Relaxed structures from a DFT study of these cases:
- the reaction O-H* + HfCp2Me2 → O-Hf(C5H5)2Me* + CH4 (HfCp2Me2 = bis(cyclopentadienyl)dimethylhafnium) at a full inhibitor layer of bis(dimethylamino)dimethylsilane (bound by SiMe2(NMe2)2 + H* → SiC4H12N* + C2H7N; 2.1 per nm²), less one molecule per cell, on amorphous SiO2 with 4.1 OH per nm²
- bis(cyclopentadienyl)dimethylhafnium adsorbed on a full inhibitor layer of bis(dimethylamino)dimethylsilane (bound by SiMe2(NMe2)2 + H* → SiC4H12N* + C2H7N; 2.1 per nm²), less one molecule per cell, on amorphous SiO2 with 4.1 OH per nm²
- the reaction O-[C4H12NSi]* + HfCp2Me2 → O-Hf(C5H5)2Me* + [C4H12NSi]Me (HfCp2Me2 = bis(cyclopentadienyl)dimethylhafnium) at a full inhibitor layer of bis(dimethylamino)dimethylsilane (bound by SiMe2(NMe2)2 + H* → SiC4H12N* + C2H7N; 2.1 per nm²), less one molecule per cell, on amorphous SiO2 with 4.1 OH per nm²
- the reaction O-[C4H12NSi]* + HfCp2Me2 → O-Hf(C5H5)2Me* + [C4H12NSi]Me (HfCp2Me2 = bis(cyclopentadienyl)dimethylhafnium) at a full inhibitor layer of bis(dimethylamino)dimethylsilane (bound by SiMe2(NMe2)2 + H* → SiC4H12N* + C2H7N; 2.1 per nm²) on amorphous SiO2 with 4.1 OH per nm²
- the reaction O-H* + HfCp2Me2 → O-Hf(C5H5)2Me* + CH4 (HfCp2Me2 = bis(cyclopentadienyl)dimethylhafnium) at a full inhibitor layer of bis(dimethylamino)dimethylsilane (bound by SiMe2(NMe2)2 + H* → SiC4H12N* + C2H7N; 2.1 per nm²) on amorphous SiO2 with 4.1 OH per nm²
- bis(cyclopentadienyl)dimethylhafnium adsorbed on a full inhibitor layer of bis(dimethylamino)dimethylsilane (bound by SiMe2(NMe2)2 + H* → SiC4H12N* + C2H7N; 2.1 per nm²) on amorphous SiO2 with 4.1 OH per nm²

They can include metastable forms and reference structures, such as a clean host or a free molecule. Learned potentials proposed many of the starting structures, and made any amorphous part.

A slab (C24H61HfN3O60Si32), relaxed in r2SCAN+rVV10 with the first 34 atoms held:
181
Lattice="12.0481 0 0 -0.1842 12.0409 0 0 0 30" pbc="T T F"
H 6.495 8.504 6
H 1.397 2.37 6.221
H 5.891 4.253 6.189
H 11.44 11.547 6.235
O 0.269 11.591 6.618
O 0.771 2.226 6.933
O 8.161 3.645 7.092
H 10.633 4.226 7.212
Si 6.606 3.958 7.436
Si 6.571 8.685 7.449
Si 0.771 0.764 7.654
O 7.192 10.182 7.744
H 2.94 4.14 7.884
Si 9.444 3.98 8.027
O 5.941 2.668 8.148
O 7.549 7.546 8.092
O 5.076 8.57 8.086
O 2.237 0.405 8.21
O 6.488 5.182 8.481
O 9.145 0.083 8.704
O 11.695 0.874 8.784
O 9.067 5.368 8.81
O 3.884 10.753 8.875
O 9.703 2.679 8.951
Si 7.654 6.183 8.968
Si 7.948 10.878 9.001
Si 3.326 0.06 9.346
Si 10.2 1.178 9.301
Si 4.285 9.267 9.312
O 8.806 9.659 9.647
O 2.968 8.441 9.835
O 6.863 11.426 10.101
O 5.329 9.28 10.562
O 2.308 11.819 10.685
Si 3.001 4.294 9.337
O 2.989 5.889 9.476
O 4.479 1.163 9.664
Si 5.374 2.518 9.687
O 4.375 3.743 9.99
O 1.783 3.601 10.165
O 7.325 6.463 10.52
Si 2.842 7.024 10.588
O 10.295 1.074 10.909
O 6.514 2.634 10.876
Si 9.205 9.481 11.209
O 1.406 6.792 11.315
O 10.684 10.039 11.433
O 11.724 3.2 11.602
O 4.143 7.018 11.575
Si 1.295 3.305 11.686
O 9.025 7.975 11.742
Si 7.084 11.473 11.698
O 9.036 3.119 11.939
Si 4.969 8.395 11.904
Si 10.457 2.276 11.986
Si 7.676 7.093 11.96
Si 2.006 0.306 12.127
O 7.892 0.843 12.113
Si 7.552 2.415 12.127
O 8.178 10.361 12.103
O 2.008 1.938 12.223
O 0.291 11.9 12.311
O 6.422 7.994 12.488
O 1.668 4.569 12.661
Si 11.455 10.625 12.725
O 5.808 11.243 12.653
Si 1.135 6.111 12.773
O 3.937 9.252 12.797
O 7.964 5.964 13.052
O 0.404 9.417 13.123
O 2.731 11.606 13.239
O 11.67 6.116 13.373
O 10.745 1.729 13.472
O 7.098 2.762 13.656
H 9.237 3.871 13.67
O 1.893 7.159 13.772
O 10.379 11.16 13.838
Si 3.346 10.261 13.913
H 7.855 10.143 14.148
Si 1.131 8.531 14.269
Si 5.927 11.252 14.298
H 4.659 7.167 14.429
Si 10.266 0.593 14.528
O 9.269 4.273 14.549
Si 8.524 5.711 14.559
O 6.15 0.709 14.836
O 8.721 0.936 14.833
O 7.16 10.328 14.791
Si 11.265 6.6 14.905
O 9.667 6.815 14.945
H 5.869 8.376 14.937
O 2.291 9.473 14.852
O 4.546 10.676 14.893
Si 7.337 1.798 15.006
H 1.404 1.162 15.237
O -0.08 8.049 15.218
C 5.162 7.626 15.282
H 4.329 4.773 15.544
H 2.992 0.474 15.607
O 7.362 5.812 15.637
O 11.08 0.638 15.905
H 4.399 8.139 15.874
C 2.02 0.737 16.031
O 11.829 5.6 16.021
H 10.846 3.281 16.292
Si 5.979 6.357 16.34
H 10.406 9.755 16.331
H 2.557 6.965 16.431
O 7.184 2.389 16.485
H 2.179 3.863 16.543
C 4.844 4.912 16.5
N 1.197 11.596 16.6
H 5.406 4.003 16.704
H 2.203 1.516 16.78
H 8.189 11.616 16.824
H 5.539 11.172 16.942
H 8.292 7.733 17.072
H 2.982 10.59 17.087
Si 11.606 11.786 17.095
H 9.593 2.41 17.188
C 10.231 3.289 17.184
H 9.615 4.184 17.175
H 4.076 5.039 17.262
C 1.913 7.018 17.312
H 1.405 7.982 17.303
C 10.76 10.144 17.288
H 4.29 1.077 17.421
Si 0.704 5.606 17.401
H 0.896 3.165 17.521
C 1.601 3.991 17.46
C 2.067 10.948 17.571
H 7.211 9.004 17.669
H 11.451 9.402 17.694
C 7.583 11.627 17.714
H 10.45 7.123 17.805
C 7.565 7.98 17.847
C 6.198 11.386 17.766
H 4.188 2.774 17.879
N 6.475 7.014 17.855
H 1.572 10.081 18.014
H 9.909 10.205 17.97
H 10.863 3.297 18.066
C 4.553 1.798 18.196
H 7.674 4.76 18.169
H 2.555 6.997 18.196
H 2.298 3.909 18.295
Hf 6.775 1.777 18.397
H 2.362 11.626 18.388
C 11.759 0.677 18.718
H 5.07 8.342 18.749
H 0.523 1.408 18.76
N 11.72 5.751 18.759
C 10.583 6.641 18.774
H 8.084 7.972 18.814
H 10.83 1.211 18.909
H 4.675 6.618 18.86
C 5.498 7.333 18.874
C 7.419 4.112 18.992
H 9.657 6.094 18.999
C 8.027 11.898 19.034
H 4.001 1.522 19.099
C 5.783 11.482 19.114
H 5.236 4.437 19.192
H 9.224 0.062 19.339
H 9.355 3.145 19.534
C 6.132 3.945 19.531
H 10.688 7.436 19.528
H 4.773 11.355 19.47
H 11.735 12.01 19.537
C 8.297 3.249 19.699
H 0.704 4.363 19.946
H 5.958 7.29 19.869
C 6.909 11.78 19.898
C 11.916 5.06 20.01
H 11.021 4.488 20.293
C 6.204 2.991 20.576
C 7.547 2.59 20.699
H 0.075 5.759 20.834
H 6.916 11.901 20.968
H 5.374 2.635 21.167
H 7.942 1.888 21.414

A slab (C23H57HfN3O60Si32), relaxed in r2SCAN+rVV10 with the first 34 atoms held:
176
Lattice="12.0481 0 0 -0.1842 12.0409 0 0 0 30" pbc="T T F"
H 6.495 8.504 6
H 1.397 2.37 6.221
H 5.891 4.253 6.189
H 11.44 11.547 6.235
O 0.269 11.591 6.618
O 0.771 2.226 6.933
O 8.161 3.645 7.092
H 10.633 4.226 7.212
Si 6.606 3.958 7.436
Si 6.571 8.685 7.449
Si 0.771 0.764 7.654
O 7.192 10.182 7.744
H 2.94 4.14 7.884
Si 9.444 3.98 8.027
O 5.941 2.668 8.148
O 7.549 7.546 8.092
O 5.076 8.57 8.086
O 2.237 0.405 8.21
O 6.488 5.182 8.481
O 9.145 0.083 8.704
O 11.695 0.874 8.784
O 9.067 5.368 8.81
O 3.884 10.753 8.875
O 9.703 2.679 8.951
Si 7.654 6.183 8.968
Si 7.948 10.878 9.001
Si 3.326 0.06 9.346
Si 10.2 1.178 9.301
Si 4.285 9.267 9.312
O 8.806 9.659 9.647
O 2.968 8.441 9.835
O 6.863 11.426 10.101
O 5.329 9.28 10.562
O 2.308 11.819 10.685
Si 3.01 4.298 9.335
O 2.999 5.893 9.481
O 4.477 1.164 9.665
Si 5.372 2.517 9.681
O 4.381 3.745 9.99
O 1.794 3.604 10.159
O 7.306 6.471 10.512
Si 2.836 7.027 10.59
O 10.304 1.076 10.907
O 6.523 2.63 10.852
Si 9.187 9.479 11.217
O 1.394 6.794 11.305
O 10.658 10.045 11.467
O 11.725 3.22 11.563
O 4.125 7.031 11.594
Si 1.294 3.311 11.674
O 9.007 7.971 11.746
Si 7.082 11.484 11.7
O 9.043 3.141 11.899
Si 4.963 8.403 11.911
Si 10.46 2.301 11.957
Si 7.66 7.082 11.957
Si 1.998 0.309 12.124
O 7.916 0.851 12.095
Si 7.571 2.423 12.09
O 8.155 10.354 12.11
O 1.996 1.941 12.22
O 0.284 11.898 12.296
O 6.408 7.979 12.504
O 1.656 4.573 12.657
Si 11.442 10.641 12.746
O 5.808 11.284 12.668
Si 1.115 6.111 12.761
O 3.943 9.277 12.803
O 7.95 5.919 13.014
O 0.368 9.421 13.161
O 2.704 11.614 13.258
O 11.645 6.117 13.353
O 10.746 1.786 13.453
O 7.111 2.77 13.612
H 9.304 3.849 13.79
O 1.876 7.157 13.76
Si 3.336 10.272 13.925
O 10.403 11.214 13.875
H 7.839 10.143 14.166
Si 1.114 8.518 14.28
Si 5.921 11.275 14.316
H 4.525 7.3 14.446
Si 10.307 0.663 14.536
Si 8.474 5.72 14.542
O 9.23 4.287 14.646
O 7.138 10.324 14.803
O 6.189 0.729 14.864
O 8.756 0.965 14.854
Si 11.199 6.589 14.878
O 9.605 6.855 14.879
O 2.279 9.466 14.854
O 4.531 10.712 14.903
Si 7.371 1.836 14.968
H 4.334 4.748 15.036
H 5.797 8.386 15.064
O -0.084 8 15.233
C 5.055 7.638 15.338
H 1.671 1.321 15.539
O 7.284 5.854 15.583
H 3.144 0.374 15.77
O 11.177 0.792 15.884
O 11.646 5.534 15.994
H 4.319 8.125 15.984
C 4.692 4.76 16.071
Si 5.821 6.219 16.236
H 10.641 9.745 16.16
C 2.222 0.708 16.253
H 5.189 3.814 16.271
O 7.24 2.54 16.389
H 1.887 3.684 16.411
H 2.418 6.811 16.47
H 3.818 4.835 16.718
N 1.241 11.607 16.675
H 7.541 11.504 16.823
H 5.121 0.049 17.135
H 2.515 1.347 17.101
C 10.663 10.264 17.116
H 2.873 10.356 17.133
Si 11.625 11.849 17.057
H 0.532 3.001 17.29
C 1.302 3.773 17.329
C 1.768 6.819 17.348
H 8.027 7.568 17.288
Si 0.516 5.441 17.367
H 1.27 7.789 17.389
H 9.63 10.476 17.408
H 8.544 4.823 17.502
C 1.987 10.782 17.614
C 7.055 11.775 17.748
H 6.815 8.74 17.846
C 5.866 0.026 17.915
N 6.195 6.695 17.861
H 10.526 7.246 17.899
H 11.068 9.573 17.859
H 10.147 2.74 17.963
C 7.217 7.726 18.002
H 1.376 9.95 17.971
H 1.973 3.569 18.166
H 2.399 6.741 18.235
H 4.327 2.613 18.302
Hf 7.121 2.175 18.371
C 8.557 4.227 18.4
H 2.326 11.357 18.492
C 9.391 3.11 18.64
H 5.124 4.163 18.597
H 4.6 7.879 18.647
C 11.686 0.604 18.737
N 11.533 5.6 18.727
H 4.378 6.117 18.736
H 0.168 1.554 18.814
C 5.116 6.916 18.801
C 5.13 3.107 18.859
C 10.74 6.8 18.873
H 10.657 0.765 19.045
H 7.644 7.692 19.012
C 7.684 11.907 19.005
H 8.724 11.719 19.213
C 5.646 0.316 19.281
H 9.777 6.563 19.342
C 7.695 4.375 19.501
H 11.237 7.564 19.495
H -0.091 11.958 19.458
H 6.925 5.123 19.584
H 4.701 0.587 19.722
H 0.257 3.996 19.835
H 5.505 6.923 19.828
C 9.054 2.586 19.912
H 4.886 3.034 19.924
C 6.879 0.227 19.955
C 11.773 4.935 19.988
H 9.517 1.746 20.405
C 7.99 3.352 20.433
H 10.821 4.699 20.477
H 0.314 5.553 20.685
H 7.045 0.403 21.007
H 7.49 3.187 21.376

A slab (C24H61HfN3O60Si32), relaxed in r2SCAN+rVV10 with the first 34 atoms held:
181
Lattice="12.0481 0 0 -0.1842 12.0409 0 0 0 30" pbc="T T F"
H 6.495 8.504 6
H 1.397 2.37 6.221
H 5.891 4.253 6.189
H 11.44 11.547 6.236
O 0.269 11.591 6.618
O 0.771 2.226 6.933
O 8.161 3.645 7.092
H 10.633 4.226 7.212
Si 6.606 3.958 7.436
Si 6.571 8.685 7.449
Si 0.771 0.764 7.654
O 7.192 10.182 7.744
H 2.94 4.14 7.884
Si 9.444 3.98 8.027
O 5.941 2.668 8.148
O 7.549 7.546 8.092
O 5.076 8.57 8.086
O 2.237 0.405 8.21
O 6.488 5.182 8.481
O 9.145 0.083 8.704
O 11.695 0.874 8.784
O 9.067 5.368 8.81
O 3.884 10.753 8.875
O 9.703 2.679 8.951
Si 7.654 6.183 8.968
Si 7.948 10.878 9.001
Si 3.326 0.06 9.346
Si 10.2 1.178 9.301
Si 4.285 9.267 9.312
O 8.806 9.659 9.647
O 2.968 8.441 9.835
O 6.863 11.426 10.101
O 5.329 9.28 10.562
O 2.308 11.819 10.685
Si 3.018 4.298 9.337
O 3.031 5.894 9.472
O 4.48 1.16 9.664
Si 5.373 2.513 9.667
O 4.386 3.739 9.995
O 1.805 3.615 10.171
O 7.323 6.459 10.524
Si 2.851 7.024 10.582
O 6.577 2.644 10.769
O 10.347 1.067 10.903
Si 9.187 9.484 11.218
O 1.408 6.784 11.286
O 10.67 10.029 11.451
O 11.762 3.211 11.603
O 4.129 7.043 11.596
Si 1.328 3.315 11.695
O 9.01 7.975 11.748
Si 7.085 11.499 11.701
O 9.104 3.135 11.879
Si 4.968 8.409 11.923
O 7.969 0.861 12.011
Si 10.512 2.266 11.979
Si 7.62 2.428 11.993
Si 7.669 7.087 11.967
Si 2.011 0.303 12.132
O 8.14 10.35 12.107
O 2.023 1.936 12.223
O 0.303 11.875 12.311
O 6.408 7.972 12.513
O 1.7 4.585 12.665
Si 11.437 10.627 12.742
O 5.822 11.39 12.702
Si 1.162 6.128 12.757
O 4.002 9.273 12.882
O 7.958 5.962 13.068
O 0.349 9.408 13.203
O 11.696 6.151 13.347
O 2.728 11.617 13.262
O 10.783 1.734 13.469
O 7.07 2.791 13.47
H 9.379 3.876 13.584
O 1.931 7.192 13.735
H 5.08 5.309 13.849
O 10.355 11.185 13.823
Si 3.364 10.299 13.968
H 7.864 10.284 14.197
Si 1.149 8.525 14.301
Si 5.914 11.368 14.36
Si 10.261 0.615 14.54
O 9.372 4.245 14.478
Si 8.59 5.666 14.536
O 8.688 0.974 14.714
Si 7.365 1.903 14.834
O 7.128 10.403 14.808
O 6.164 0.824 14.937
H 4.907 3.916 14.911
C 4.797 5.001 14.86
Si 11.291 6.561 14.9
O 9.693 6.8 14.93
O 2.282 9.51 14.89
O 4.542 10.768 14.947
H 3.741 5.244 14.987
H 5.944 8.071 14.966
O 0.007 7.96 15.294
O 7.467 5.573 15.673
O 11.787 5.451 15.935
H 10.372 9.638 15.852
O 10.961 0.608 15.961
H 2.253 3.658 15.951
C 5.683 7.731 15.969
H 7.564 3.738 16.099
Si 5.867 5.896 16.085
O 7.3 2.806 16.156
H 2.624 6.652 16.175
H 4.658 8.044 16.177
H 0.844 2.824 16.604
H 6.346 8.268 16.652
C 1.599 3.581 16.825
H 8.064 10.606 16.785
C 10.128 9.79 16.89
H 4.541 3.608 17.19
Si 0.826 5.241 17.165
C 2.162 6.544 17.158
H 10.597 3.066 17.264
H 1.153 11.064 17.261
C 8.911 10.318 17.388
H 1.776 7.52 17.459
H 2.215 3.22 17.652
N 5.631 5.334 17.68
H 10.084 5.704 17.748
H 5.131 0.76 17.838
H 2.968 6.277 17.849
Hf 10.841 0 17.871
H 1.555 0.653 17.897
H -0.074 9.134 17.936
H 6.378 11.771 17.851
C 5.041 4.064 18.043
C 10.972 9.528 17.987
H 3.326 10.186 18.041
C 0.83 11.755 18.048
H 8.354 1.888 18.096
C 10.5 2.468 18.157
H 4.711 9.126 18.276
H 5.796 3.354 18.402
C 5.858 0.268 18.49
H 6.82 6.879 18.482
C 9.313 1.827 18.589
N 11.964 5.35 18.61
C 10.562 5.686 18.728
H 4.298 4.197 18.843
C 6.381 5.924 18.774
C 3.996 9.767 18.796
C 8.995 10.353 18.797
H 6.417 1.054 19.007
C 11.531 2.125 19.05
H 0.511 2.435 18.985
H 1.159 11.331 19.001
H 7.199 5.266 19.103
H 10.42 6.675 19.188
C 10.278 9.892 19.169
H 10.035 4.945 19.344
H 3.398 9.138 19.46
H 8.198 10.664 19.456
H 5.73 6.102 19.64
Si 4.842 11.157 19.705
C 9.612 1.125 19.783
H 1.641 4.997 19.758
C 0.591 5.276 19.887
H 3.09 0.637 20.008
C 10.986 1.282 20.052
H 10.663 9.821 20.176
H 5.689 8.471 20.287
H 8.914 0.554 20.372
H 0.566 6.237 20.42
H 0.127 4.521 20.536
C 3.786 0.129 20.681
N 6.039 10.478 20.768
H 11.532 0.845 20.876
H 7.26 8.783 21.029
C 6.198 9.068 21.04
H 4.281 0.895 21.284
H 3.015 11.545 21.359
H 6.764 0.323 21.52
C 6.67 11.305 21.771
H 7.742 11.072 21.858
H 5.796 8.786 22.027
H 6.231 11.162 22.771

A slab (C19H46HfN2O60Si31), relaxed in r2SCAN+rVV10 with the first 34 atoms held:
159
Lattice="12.0481 0 0 -0.1842 12.0409 0 0 0 30" pbc="T T F"
H 6.495 8.504 6
H 1.397 2.37 6.221
H 5.891 4.253 6.189
H 11.44 11.547 6.235
O 0.269 11.591 6.618
O 0.771 2.226 6.933
O 8.161 3.645 7.092
H 10.633 4.226 7.212
Si 6.606 3.958 7.436
Si 6.571 8.685 7.449
Si 0.771 0.764 7.654
O 7.192 10.182 7.744
H 2.94 4.14 7.884
Si 9.444 3.98 8.027
O 5.941 2.668 8.148
O 7.549 7.546 8.092
O 5.076 8.57 8.086
O 2.237 0.405 8.21
O 6.488 5.182 8.481
O 9.145 0.083 8.704
O 11.695 0.874 8.784
O 9.067 5.368 8.81
O 3.884 10.753 8.875
O 9.703 2.679 8.951
Si 7.654 6.183 8.968
Si 7.948 10.878 9.001
Si 3.326 0.06 9.346
Si 10.2 1.178 9.301
Si 4.285 9.267 9.312
O 8.806 9.659 9.647
O 2.968 8.441 9.835
O 6.863 11.426 10.101
O 5.329 9.28 10.562
O 2.308 11.819 10.685
Si 3.02 4.299 9.337
O 3.038 5.895 9.469
O 4.481 1.159 9.664
Si 5.374 2.512 9.668
O 4.386 3.737 9.996
O 1.804 3.622 10.173
O 7.312 6.467 10.519
Si 2.853 7.023 10.58
O 6.578 2.642 10.77
O 10.344 1.066 10.903
Si 9.187 9.479 11.216
O 1.409 6.784 11.279
O 10.67 10.026 11.444
O 11.759 3.207 11.6
O 4.129 7.044 11.597
Si 1.325 3.316 11.695
O 9.005 7.971 11.749
Si 7.088 11.494 11.703
O 9.103 3.13 11.889
Si 4.965 8.412 11.924
O 7.971 0.856 12.011
Si 10.513 2.262 11.984
Si 7.619 2.421 11.996
Si 7.659 7.088 11.964
Si 2.012 0.307 12.131
O 8.143 10.346 12.108
O 2.026 1.94 12.222
O 0.301 11.884 12.299
O 6.404 7.976 12.52
O 1.685 4.588 12.668
Si 1.149 6.131 12.748
Si 11.443 10.63 12.728
O 5.832 11.38 12.713
O 3.992 9.275 12.876
O 7.935 5.946 13.05
O 0.366 9.416 13.175
O 11.675 6.169 13.316
O 2.724 11.62 13.264
O 10.792 1.732 13.475
O 7.064 2.774 13.474
H 9.37 3.882 13.591
O 1.917 7.189 13.734
H 4.995 5.476 13.822
O 10.366 11.183 13.817
Si 3.36 10.299 13.968
H 7.859 10.248 14.205
Si 1.141 8.53 14.287
Si 5.924 11.351 14.371
Si 10.273 0.609 14.544
O 9.349 4.254 14.484
Si 8.561 5.673 14.524
O 8.701 0.97 14.716
H 4.965 3.974 14.739
Si 7.371 1.891 14.838
C 4.776 5.047 14.805
O 7.136 10.387 14.828
Si 11.255 6.584 14.864
O 9.657 6.824 14.889
O 2.274 9.508 14.886
O 4.543 10.756 14.944
O 6.179 0.804 14.957
H 3.711 5.195 14.99
H 5.888 8.133 15.127
O -0.023 7.979 15.263
O 7.44 5.592 15.662
H 10.094 9.723 15.761
H 2.101 3.59 15.87
O 11.732 5.465 15.896
O 10.969 0.588 15.97
H 7.548 3.735 16.101
Si 5.834 5.875 16.086
C 5.643 7.714 16.105
O 7.31 2.798 16.157
H 2.565 6.592 16.159
H 4.621 8.008 16.355
H 0.671 2.797 16.528
C 1.459 3.519 16.754
H 6.316 8.193 16.82
C 9.991 9.812 16.83
H 4.414 3.571 17.023
Si 0.749 5.198 17.128
C 2.123 6.461 17.148
H 7.913 10.574 17.06
H 10.173 2.984 17.204
H 1.764 7.435 17.49
C 8.843 10.278 17.52
H 1.19 11.172 17.483
H 2.072 3.115 17.562
N 5.6 5.191 17.632
H -0.069 9.164 17.568
H 9.998 5.631 17.688
H 2.936 6.151 17.811
C 10.985 9.518 17.781
C 4.922 3.944 17.91
Hf 10.594 12.026 17.881
C 10.172 2.407 18.117
H 1.445 0.757 18.156
H 8.095 1.61 18.179
H 5.624 3.168 18.241
C 0.755 11.833 18.24
H 6.877 6.608 18.523
C 9.08 1.655 18.619
N 11.878 5.322 18.567
H 4.171 4.079 18.702
C 10.474 5.659 18.668
H 0.206 2.617 18.849
C 6.361 5.678 18.768
C 9.124 10.22 18.904
C 11.27 2.204 18.972
H 7.118 4.948 19.086
H 10.329 6.667 19.084
C 10.453 9.782 19.068
H 1.015 11.412 19.217
H 9.95 4.944 19.315
H 5.705 5.873 19.626
H 1.552 5.02 19.734
H 8.434 10.466 19.694
C 9.504 1.032 19.82
C 0.499 5.293 19.848
C 10.861 1.345 20.024
H 10.976 9.662 20.006
H 0.464 6.271 20.351
H 8.893 0.426 20.467
H 0.037 4.556 20.52
H 11.483 0.998 20.835

A slab (C20H50HfN2O60Si31), relaxed in r2SCAN+rVV10 with the first 34 atoms held:
164
Lattice="12.0481 0 0 -0.1842 12.0409 0 0 0 30" pbc="T T F"
H 6.495 8.504 6
H 1.397 2.37 6.221
H 5.891 4.253 6.189
H 11.44 11.547 6.236
O 0.269 11.591 6.618
O 0.771 2.226 6.933
O 8.161 3.645 7.092
H 10.633 4.226 7.212
Si 6.606 3.958 7.436
Si 6.571 8.685 7.449
Si 0.771 0.764 7.654
O 7.192 10.182 7.744
H 2.94 4.14 7.884
Si 9.444 3.98 8.027
O 5.941 2.668 8.148
O 7.549 7.546 8.092
O 5.076 8.57 8.086
O 2.237 0.405 8.21
O 6.488 5.182 8.481
O 9.145 0.083 8.704
O 11.695 0.874 8.784
O 9.067 5.368 8.81
O 3.884 10.753 8.875
O 9.703 2.679 8.951
Si 7.654 6.183 8.968
Si 7.948 10.878 9.001
Si 3.326 0.06 9.346
Si 10.2 1.178 9.301
Si 4.285 9.267 9.312
O 8.806 9.659 9.647
O 2.968 8.441 9.835
O 6.863 11.426 10.101
O 5.329 9.28 10.562
O 2.308 11.819 10.685
Si 3.021 4.295 9.329
O 3.019 5.89 9.465
O 4.473 1.163 9.661
Si 5.366 2.513 9.663
O 4.39 3.747 9.992
O 1.813 3.582 10.142
O 7.32 6.454 10.527
Si 2.847 7.022 10.574
O 6.558 2.625 10.772
O 10.34 1.081 10.899
Si 9.181 9.483 11.227
O 1.398 6.79 11.269
O 11.74 3.263 11.529
O 10.647 10.038 11.535
O 4.128 7.035 11.583
Si 1.311 3.309 11.66
O 8.999 7.971 11.745
Si 7.081 11.498 11.704
O 9.061 3.163 11.839
Si 10.486 2.329 11.917
Si 4.963 8.403 11.918
O 7.968 0.858 12.028
Si 7.596 2.422 11.998
Si 7.658 7.085 11.972
Si 2.004 0.28 12.142
O 8.131 10.346 12.111
O 1.964 1.917 12.215
O 0.317 11.81 12.359
O 6.398 7.97 12.52
O 1.708 4.579 12.62
Si 1.166 6.122 12.736
O 5.825 11.373 12.71
Si 11.407 10.616 12.843
O 3.986 9.259 12.87
O 7.945 5.972 13.086
O 11.709 6.111 13.344
O 2.742 11.607 13.269
O 10.771 1.819 13.402
O 0.223 9.358 13.37
O 7.045 2.778 13.474
H 9.305 3.868 13.578
O 1.936 7.188 13.707
O 10.368 11.267 13.924
Si 3.363 10.274 13.973
H 7.896 10.289 14.188
H 4.842 6.385 14.272
Si 1.136 8.465 14.372
Si 5.934 11.337 14.368
Si 10.296 0.743 14.522
O 9.283 4.208 14.483
Si 8.568 5.665 14.553
O 8.729 1.054 14.771
H 4.69 4.711 14.793
O 7.167 10.387 14.812
O 6.194 0.789 14.946
Si 7.352 1.914 14.856
H 1.116 2.65 14.95
Si 11.311 6.444 14.919
O 9.722 6.75 14.934
O 2.281 9.48 14.892
O 4.562 10.718 14.943
C 4.677 5.747 15.143
H 2.392 3.846 15.195
O 0.105 7.763 15.405
H 3.678 5.973 15.521
C 1.68 3.198 15.709
O 7.462 5.62 15.709
O 11.691 5.203 15.847
O 11.16 0.899 15.857
H 6.48 8.443 16.013
H 7.422 3.765 16.114
O 7.229 2.818 16.169
H 2.255 2.468 16.283
H 11.189 1.782 16.353
Si 5.995 6.055 16.409
H 9.088 9.263 16.384
Si 0.521 4.177 16.771
C 6.169 7.839 16.869
H 11.043 10.997 17.019
H 4.085 4.019 17.067
H 9.719 4.247 17.114
H 5.219 8.24 17.231
C 9.816 9.139 17.172
H 7.16 10.602 17.192
H 9.213 0.451 17.503
N 11.411 3.047 17.464
C 10.847 10.053 17.507
H 2.11 5.851 17.654
H 6.91 7.982 17.66
H 5.311 2.994 17.828
N 5.766 5.058 17.773
C 10.118 3.594 17.889
C 4.813 3.97 17.875
H 9.402 2.785 18.048
H 9.268 7.168 18.047
C 9.918 8.03 18.04
C 1.361 5.182 18.085
C 7.428 11.074 18.124
H 0.906 1.807 18.208
C 8.602 0.035 18.291
C 11.974 2.182 18.51
H 0.629 5.808 18.602
C 11.584 9.499 18.579
H 11.325 1.315 18.668
H 7.474 5.839 18.725
H 4.268 4.033 18.825
H 10.203 4.166 18.824
H 1.865 4.559 18.825
C 6.745 5.036 18.844
H 7.289 4.081 18.862
C 11.003 8.259 18.916
H 0.376 9.959 19.076
Hf 9.272 10.039 19.434
C 6.865 10.805 19.391
H 0.033 2.71 19.466
H 6.098 10.076 19.603
C 8.647 0.377 19.661
H 11.303 7.621 19.734
H 6.268 5.169 19.823
H 9.312 1.092 20.122
H 7.448 7.892 20.056
C 7.51 11.626 20.34
C 8.248 8.413 20.593
H 11.255 11.605 20.809
H 8.959 7.648 20.924
C 10.585 10.786 21.096
H 7.334 11.624 21.405
H 7.785 8.848 21.487
H 11.223 9.98 21.475
H 9.981 11.153 21.932
